Relaxed crystal structures

Sr3Ga2As4 (C2/c), relaxed in HSEsol:
{"group": "C2/c", "cell": {"a": 13.425, "b": 10.427, "c": 6.764, "beta": 90.3}, "sites": [["Sr", "4e", 0, 0.0999, 0.25], ["Sr", "8f", 0.1234, 0.3727, 0.9652], ["Ga", "8f", 0.2037, 0.1207, 0.5832], ["As", "8f", 0.1171, 0.3245, 0.477], ["As", "8f", 0.1562, 0.0849, 0.9284]]}

NaSrAs (P-62m), relaxed in HSEsol:
{"group": "P-62m", "cell": {"a": 7.767, "c": 4.547}, "sites": [["Sr", "3g", 0.5846, 0, 0.5], ["Na", "3f", 0.2416, 0, 0], ["As", "1b", 0, 0, 0.5], ["As", "2c", "1/3", "2/3", 0]]}

SrRu2As2 (I4/mmm), relaxed in HSEsol:
{"group": "I4/mmm", "cell": {"a": 4.153, "c": 10.837}, "sites": [["Sr", "2a", 0, 0, 0], ["Ru", "4d", 0, 0.5, 0.25], ["As", "4e", 0, 0, 0.3586]]}
